Computed properties of Ir6CuAg5 (Cmmm)

Ir6CuAg5 was derived from Ir6CuAl5 (Cmmm; itself a constructed crystal) by replacing Al by Ag.

r2SCAN: meta-GGA DFT (VASP), gave the structure
PBEsol: plane-wave DFT (GPAW), relaxed for itself

Computing times, on virtual CPUs of a shared Intel Xeon server
Method | k-points | One run
r2SCAN (VASP) | 9×9×6 | not given
r2SCAN (GPAW) | 9×9×6 | 17 min on 8 CPUs
PBEsol (GPAW) | 9×9×6 | 7.6 min on 8 CPUs
One run is the wall time to compute the 12-atom cell from scratch, at fixed geometry with those k-points, plus any analysis of its bands, orbitals and charges, which differs between methods.

The cell's proportions changed by 58% as it relaxed. The density of states is a broadened average over interpolated bands, and can be 20% or more from the value at the Fermi level itself.

data_Ir6CuAg5
_symmetry_space_group_name_H-M 'Cmmm'
_symmetry_Int_Tables_number 65
_cell_length_a 3.75
_cell_length_b 11.325
_cell_length_c 8.676
_cell_angle_alpha 90
_cell_angle_beta 90
_cell_angle_gamma 90
loop_
_atom_site_label
_atom_site_fract_x
_atom_site_fract_y
_atom_site_fract_z
Ag1 0 0.5 0.5
Ag2 0 0.1627 0
Ag3 0 0.1668 0.5
Cu1 0 0.5 0
Ir1 0 0 0.2404
Ir2 0 0.3367 0.2452

Method | Formation energy (eV/atom) | Volume per atom (Å³) | Density of states within 0.4 eV of E_F (states/eV per atom)
r2SCAN | 0.542 | 15.35 | 1.27
PBEsol | 0.550 | 14.92 | 1.32

It has no band gap in r2SCAN, and the states at the Fermi level are mainly Ir d. The machine-learned potential SevenNet-l3i5 has no result, as it relaxes the crystal to another structure.

In r2SCAN it is unstable against its elements.